Relaxed structures: P21/c La2SiO5(100) on Fm-3m CaO(100)

2 cells of La2SiO5(100) on 9 of CaO(100), with [011] along [011]; the film is strained by +2.5% and −4.2% in the plane and +1.2% along its normal. The learned potential PET-MAD placed the film on the substrate, for up to three pairs of terminations. DFT then relaxed up to 6 Å on each side of the interface, with the rest of the substrate held and the rest of the film rigid, and the same atoms of each slab alone.

The interface (72 Ca, 48 La, 192 O and 24 Si atoms), relaxed in r2SCAN+rVV10:
336
Lattice="10.1675 0 0 0 10.1675 0 0 0 57.6" pbc="T T F"
Ca 1.696 1.692 6.848
Ca 5.085 1.692 6.848
Ca 8.474 1.692 6.848
Ca 1.696 5.081 6.848
Ca 5.085 5.081 6.848
Ca 8.474 5.081 6.848
Ca 1.696 8.47 6.848
Ca 5.085 8.47 6.848
Ca 8.474 8.47 6.848
O -0.001 3.386 6.878
O 3.389 3.386 6.878
O 6.778 3.386 6.878
O -0.001 6.775 6.878
O 3.389 6.775 6.878
O 6.778 6.775 6.878
O -0.001 10.165 6.878
O 3.389 10.165 6.878
O 6.778 10.165 6.878
O 1.694 1.694 9.223
O 5.083 1.694 9.223
O 8.472 1.694 9.223
Ca 0.001 3.388 9.213
Ca 3.39 3.388 9.213
Ca 6.779 3.388 9.213
O 1.694 5.084 9.223
O 5.083 5.084 9.223
O 8.472 5.084 9.223
Ca 0.001 6.777 9.213
Ca 3.39 6.777 9.213
Ca 6.779 6.777 9.213
O 1.694 8.473 9.223
O 5.083 8.473 9.223
O 8.472 8.473 9.223
Ca 0.001 10.166 9.213
Ca 3.39 10.166 9.213
Ca 6.779 10.166 9.213
O 0 0 11.605
O 3.389 0 11.605
O 6.778 0 11.605
Ca 1.695 1.695 11.605
Ca 5.084 1.695 11.605
Ca 8.473 1.695 11.605
O 0 3.389 11.605
O 3.389 3.389 11.605
O 6.778 3.389 11.605
Ca 1.695 5.084 11.605
Ca 5.084 5.084 11.605
Ca 8.473 5.084 11.605
O 0 6.778 11.605
O 3.389 6.778 11.605
O 6.778 6.778 11.605
Ca 1.695 8.473 11.605
Ca 5.084 8.473 11.605
Ca 8.473 8.473 11.605
Ca 0 0 14.002
Ca 3.389 0 14.002
Ca 6.778 0 14.002
O 1.695 1.695 14.002
O 5.084 1.695 14.002
O 8.473 1.695 14.002
Ca 0 3.389 14.002
Ca 3.389 3.389 14.002
Ca 6.778 3.389 14.002
O 1.695 5.084 14.002
O 5.084 5.084 14.002
O 8.473 5.084 14.002
Ca 0 6.778 14.002
Ca 3.389 6.778 14.002
Ca 6.778 6.778 14.002
O 1.695 8.473 14.002
O 5.084 8.473 14.002
O 8.473 8.473 14.002
O 0 0 16.398
O 3.389 0 16.398
O 6.778 0 16.398
Ca 1.695 1.695 16.398
Ca 5.084 1.695 16.398
Ca 8.473 1.695 16.398
O 0 3.389 16.398
O 3.389 3.389 16.398
O 6.778 3.389 16.398
Ca 1.695 5.084 16.398
Ca 5.084 5.084 16.398
Ca 8.473 5.084 16.398
O 0 6.778 16.398
O 3.389 6.778 16.398
O 6.778 6.778 16.398
Ca 1.695 8.473 16.398
Ca 5.084 8.473 16.398
Ca 8.473 8.473 16.398
Ca 0 0 18.795
Ca 3.389 0 18.795
Ca 6.778 0 18.795
O 1.695 1.695 18.795
O 5.084 1.695 18.795
O 8.473 1.695 18.795
Ca 0 3.389 18.795
Ca 3.389 3.389 18.795
Ca 6.778 3.389 18.795
O 1.695 5.084 18.795
O 5.084 5.084 18.795
O 8.473 5.084 18.795
Ca 0 6.778 18.795
Ca 3.389 6.778 18.795
Ca 6.778 6.778 18.795
O 1.695 8.473 18.795
O 5.084 8.473 18.795
O 8.473 8.473 18.795
O 0.002 3.388 21.096
Ca 8.455 5.109 21.115
O 0.01 6.769 21.14
O 6.737 0.029 21.25
Ca 1.725 1.665 21.154
Ca 5.064 1.714 21.239
Ca 8.475 1.657 21.159
O 3.408 3.376 21.18
O 6.787 3.381 21.164
Ca 1.75 5.07 21.157
Ca 5.071 5.103 21.178
O 3.377 6.813 21.249
O 6.771 6.802 21.186
Ca 1.678 8.476 21.22
Ca 8.449 8.497 21.183
O 0.005 10.154 21.186
Ca 5.082 8.482 21.258
O 3.398 10.148 21.282
Ca 0.069 3.328 23.285
O 1.681 1.678 23.404
Ca 6.864 3.525 23.422
O 5.145 5.12 23.412
Ca 10.088 6.704 23.379
O 8.477 8.449 23.435
O 8.49 1.773 23.512
O 8.574 5.026 23.472
O 1.648 5.062 23.492
Ca 3.202 0.052 23.698
Ca 6.89 0.05 23.686
Ca 3.405 6.651 23.66
Ca 6.816 6.774 23.715
Ca 10.094 0.037 23.755
Ca 3.346 3.445 23.829
O 1.591 8.325 23.789
O 4.992 8.564 23.832
O 5.173 1.821 23.934
O 3.967 4.246 26.007
O 6.636 7.128 26.035
O 6.891 0.122 26.149
O 2.436 9.847 26.134
O 9.591 9.751 26.089
La 0.985 7.89 26.236
La 4.961 8.797 26.242
La 5.842 2.612 26.299
O 1.554 2.322 26.38
La 9.88 3.836 26.37
O 7.325 4.527 26.398
O 3.432 6.918 26.543
O 1.508 5.31 26.769
O 9.143 6.338 26.834
Si 8.368 0.291 26.866
Si 3.136 5.303 26.884
Si 7.503 6.077 26.886
Si 2.426 1.104 26.956
O 8.485 1.935 27.017
O 4.072 1.313 27.086
O 3.507 5.094 28.497
O 7.163 6.236 28.509
O 8.371 9.975 28.463
O 2.03 0.987 28.572
O 9.861 3.865 28.647
O 1.051 7.841 28.575
O 4.857 8.895 28.612
O 6.038 2.629 28.653
La 9.591 6.114 29.335
La 8.234 2.241 29.444
La 3.214 7.35 29.446
La 4.433 0.961 29.477
La 1.706 3.283 29.742
La 5.522 4.603 29.803
La 6.822 8.359 29.796
La 0.396 9.706 29.807
O 3.876 2.961 30.628
O 9.015 8.006 30.636
O 6.56 0.638 30.666
O 0.087 1.741 30.655
O 7.955 4.384 30.683
O 1.474 5.726 30.653
O 5.154 6.802 30.675
O 2.879 9.441 30.695
O 1.531 3.691 32.236
O 5.913 4.335 32.246
O 6.615 8.775 32.236
O 0.829 9.418 32.246
Si 6.691 0.25 32.252
Si 7.548 4.506 32.268
Si 1.607 5.334 32.252
Si 2.464 9.59 32.268
O 8.184 0.575 32.819
O 2.686 0.932 32.844
O 3.1 5.658 32.819
O 7.77 6.016 32.844
La 0.297 1.727 33.074
La 3.915 3.174 33.069
La 5.381 6.811 33.074
La 8.999 8.258 33.069
O 5.615 0.948 33.217
O 8.323 3.493 33.245
O 0.531 6.032 33.217
O 3.239 8.576 33.245
O 2.233 2.506 34.903
O 4.614 5.047 34.883
O 7.317 7.59 34.903
O 9.698 10.13 34.883
La 3.939 0.281 35.055
La 7.563 1.723 35.051
La 9.023 5.365 35.055
La 2.479 6.807 35.051
O 5.169 2.522 35.279
O 9.834 2.879 35.308
O 0.085 7.606 35.279
O 4.75 7.963 35.308
Si 1.161 3.203 35.873
Si 5.391 4.031 35.856
O 7.026 4.202 35.88
O 1.24 4.846 35.893
Si 6.244 8.287 35.873
Si 0.307 9.115 35.856
O 1.942 9.286 35.88
O 6.324 9.929 35.893
O 4.989 4.14 37.446
O 10.073 9.223 37.446
O 3.949 0.479 37.484
O 7.765 1.747 37.474
O 1.297 2.817 37.463
O 9.033 5.563 37.484
O 2.682 6.831 37.474
O 6.381 7.901 37.463
La 7.417 3.95 38.34
La 2.333 9.033 38.34
La 6.148 0.138 38.358
La 1.065 5.222 38.358
La 9.727 1.167 38.669
La 3.376 2.439 38.683
La 4.643 6.25 38.669
La 8.46 7.523 38.683
O 1.759 0.83 39.537
O 6.843 5.914 39.537
O 5.803 2.249 39.578
O 9.495 3.572 39.56
O 3.028 4.642 39.555
O 0.719 7.333 39.578
O 4.412 8.656 39.56
O 8.112 9.726 39.555
O 9.551 1.544 41.134
O 3.766 2.187 41.144
O 4.467 6.628 41.134
O 8.849 7.271 41.144
Si 5.4 2.359 41.167
Si 9.627 3.186 41.151
Si 0.316 7.442 41.167
Si 4.543 8.27 41.151
O 0.952 3.511 41.717
O 5.622 3.868 41.742
O 6.036 8.595 41.717
O 0.539 8.952 41.742
La 1.767 1.027 41.967
La 3.233 4.663 41.972
La 6.851 6.111 41.967
La 8.317 9.747 41.972
O 6.175 1.345 42.144
O 8.551 3.884 42.115
O 1.092 6.429 42.144
O 3.467 8.968 42.115
O 0.086 0.359 43.801
O 2.467 2.899 43.781
O 5.169 5.443 43.801
O 7.551 7.983 43.781
La 0.332 4.659 43.949
La 5.415 9.743 43.949
La 6.875 3.217 43.954
La 1.792 8.301 43.954
O 3.021 0.374 44.177
O 7.686 0.731 44.207
O 8.105 5.458 44.177
O 2.602 5.815 44.207
Si 9.181 1.055 44.771
Si 3.244 1.883 44.754
O 4.878 2.055 44.778
O 9.26 2.698 44.791
Si 4.097 6.139 44.771
Si 8.327 6.967 44.754
O 9.962 7.139 44.778
O 4.176 7.782 44.791
O 9.333 0.65 46.346
O 2.825 2.028 46.327
O 4.249 5.734 46.346
O 7.909 7.112 46.327
O 6.87 3.452 46.37
O 0.555 4.673 46.359
O 1.786 8.536 46.37
O 5.639 9.757 46.359
La 5.316 1.769 47.227
La 9.042 3.127 47.242
La 0.232 6.853 47.227
La 3.958 8.211 47.242
La 1.249 0.331 47.596
La 2.522 4.135 47.583
La 6.333 5.414 47.596
La 7.606 9.218 47.583
O 7.526 1.407 48.442
O 0.82 2.538 48.441
O 4.723 3.699 48.44
O 2.442 6.491 48.442
O 5.904 7.622 48.441
O 9.806 8.783 48.44
O 3.612 0.262 48.454
O 8.695 5.346 48.454
O 1.602 0.048 50.063
Si 3.246 0.298 50.095
Si 7.573 1.05 50.085
O 2.247 4.489 50.06
O 6.686 5.132 50.063
Si 8.33 5.382 50.095
Si 2.489 6.134 50.085
O 7.331 9.573 50.06
O 9.103 1.127 50.661
O 3.315 1.825 50.684
La 0.764 2.651 50.707
La 4.839 3.652 50.703
O 4.019 6.211 50.661
O 8.398 6.908 50.684
La 5.848 7.735 50.707
La 9.923 8.736 50.703
O 6.433 1.943 50.765
O 9.223 4.24 50.77
O 1.35 7.027 50.765
O 4.139 9.323 50.77

The strained slab of P21/c La2SiO5(100) alone (48 La, 120 O and 24 Si atoms), relaxed in r2SCAN+rVV10:
192
Lattice="10.1675 0 0 0 10.1675 0 0 0 38.4" pbc="T T F"
O 1.55 2.155 6.918
O 4.355 4.435 6.929
O 6.633 7.237 6.917
O 9.439 9.519 6.931
O 6.771 0.181 7.03
La 5.942 2.744 7.03
La 10.026 3.739 7.027
O 7.47 4.571 7.005
O 1.687 5.266 7.03
La 0.859 7.829 7.03
La 4.943 8.821 7.027
O 2.387 9.656 7.004
Si 8.303 0.25 7.618
Si 2.447 1.016 7.604
O 4.098 1.26 7.635
O 8.542 1.901 7.642
Si 3.219 5.333 7.617
Si 7.531 6.099 7.604
O 9.182 6.345 7.635
O 3.458 6.984 7.641
O 2.083 1.048 9.244
O 7.167 6.133 9.244
O 6.062 2.684 9.29
O 9.96 3.851 9.29
O 3.261 4.978 9.259
O 0.978 7.768 9.29
O 4.876 8.934 9.289
O 8.345 10.062 9.26
La 4.453 0.978 10.109
La 8.264 2.256 10.124
La 9.537 6.062 10.109
La 3.18 7.34 10.124
La 1.741 3.276 10.482
La 5.48 4.62 10.494
La 6.825 8.36 10.482
La 0.396 9.703 10.494
O 0.062 1.72 11.35
O 3.919 2.938 11.335
O 5.145 6.804 11.35
O 9.003 8.022 11.335
O 6.54 0.655 11.362
O 7.956 4.37 11.381
O 1.456 5.738 11.362
O 2.872 9.453 11.381
Si 6.684 0.254 12.947
O 1.524 3.696 12.93
O 5.907 4.339 12.94
Si 1.6 5.338 12.947
O 6.608 8.779 12.93
O 0.823 9.423 12.94
Si 7.541 4.51 12.963
Si 2.457 9.594 12.963
O 8.177 0.579 13.513
O 2.68 0.936 13.538
O 3.093 5.662 13.513
O 7.763 6.02 13.538
La 0.29 1.731 13.768
La 3.908 3.179 13.763
La 5.374 6.815 13.768
La 8.992 8.262 13.763
O 5.608 0.952 13.911
O 8.316 3.497 13.94
O 0.524 6.036 13.911
O 3.232 8.581 13.94
O 2.226 2.51 15.597
O 4.608 5.051 15.577
O 7.31 7.594 15.597
O 9.691 10.135 15.577
La 3.932 0.285 15.75
La 7.556 1.727 15.745
La 9.016 5.369 15.75
La 2.473 6.811 15.745
O 5.162 2.526 15.973
O 9.827 2.883 16.003
O 0.078 7.61 15.973
O 4.743 7.967 16.003
Si 1.154 3.207 16.567
Si 5.384 4.035 16.55
O 7.019 4.207 16.574
O 1.233 4.85 16.587
Si 6.238 8.291 16.567
Si 0.301 9.119 16.55
O 1.935 9.29 16.574
O 6.317 9.934 16.587
O 4.983 4.144 18.14
O 10.066 9.227 18.14
O 3.942 0.483 18.178
O 7.759 1.751 18.168
O 1.29 2.821 18.158
O 9.026 5.567 18.178
O 2.675 6.835 18.168
O 6.374 7.905 18.158
La 7.41 3.954 19.034
La 2.327 9.037 19.034
La 6.142 0.142 19.052
La 1.058 5.226 19.052
La 9.72 1.171 19.363
La 3.369 2.443 19.378
La 4.636 6.254 19.363
La 8.453 7.527 19.378
O 1.753 0.834 20.232
O 3.022 4.646 20.249
O 6.836 5.918 20.232
O 8.105 9.73 20.249
O 5.796 2.253 20.272
O 9.489 3.576 20.254
O 0.712 7.337 20.272
O 4.405 8.66 20.254
O 9.544 1.548 21.828
O 3.759 2.191 21.839
Si 9.62 3.19 21.845
O 4.461 6.632 21.828
O 8.843 7.275 21.839
Si 4.536 8.274 21.845
Si 5.393 2.363 21.861
Si 0.31 7.447 21.861
O 0.946 3.515 22.412
O 5.616 3.873 22.436
O 6.029 8.599 22.412
O 0.532 8.956 22.436
La 1.761 1.031 22.661
La 3.227 4.667 22.666
La 6.845 6.115 22.661
La 8.31 9.751 22.666
O 6.169 1.349 22.838
O 8.544 3.888 22.809
O 1.085 6.433 22.838
O 3.461 8.972 22.809
O 0.079 0.363 24.495
O 2.46 2.903 24.476
O 5.163 5.447 24.495
O 7.544 7.987 24.476
La 6.869 3.221 24.648
La 0.325 4.663 24.643
La 1.785 8.305 24.648
La 5.409 9.747 24.643
O 3.015 0.378 24.871
O 7.679 0.736 24.901
O 8.098 5.462 24.871
O 2.596 5.819 24.901
Si 3.237 1.887 25.449
Si 8.321 6.971 25.449
Si 9.174 1.06 25.465
O 4.871 2.059 25.473
O 9.253 2.702 25.486
Si 4.09 6.143 25.465
O 9.955 7.143 25.473
O 4.169 7.786 25.486
O 9.326 0.654 27.04
O 2.819 2.032 27.022
O 4.242 5.738 27.04
O 7.902 7.116 27.022
O 6.863 3.456 27.064
O 0.548 4.677 27.053
O 1.779 8.54 27.064
O 5.632 9.761 27.053
La 5.309 1.773 27.922
La 9.035 3.131 27.937
La 0.226 6.857 27.922
La 3.951 8.215 27.937
La 1.242 0.335 28.29
La 2.515 4.139 28.277
La 6.326 5.418 28.29
La 7.599 9.222 28.277
O 3.605 0.266 29.148
O 7.519 1.412 29.136
O 0.814 2.542 29.135
O 4.716 3.703 29.134
O 8.689 5.35 29.148
O 2.435 6.495 29.136
O 5.897 7.626 29.135
O 9.8 8.787 29.134
O 1.595 0.052 30.757
Si 3.24 0.303 30.789
Si 7.566 1.054 30.779
O 2.24 4.494 30.754
O 6.679 5.136 30.757
Si 8.323 5.386 30.789
Si 2.483 6.138 30.779
O 7.324 9.577 30.754
O 9.096 1.132 31.355
O 3.308 1.829 31.378
La 0.758 2.655 31.401
La 4.832 3.656 31.397
O 4.013 6.215 31.355
O 8.392 6.912 31.378
La 5.841 7.739 31.401
La 9.916 8.74 31.397
O 6.427 1.948 31.459
O 9.216 4.244 31.464
O 1.343 7.031 31.459
O 4.133 9.328 31.464
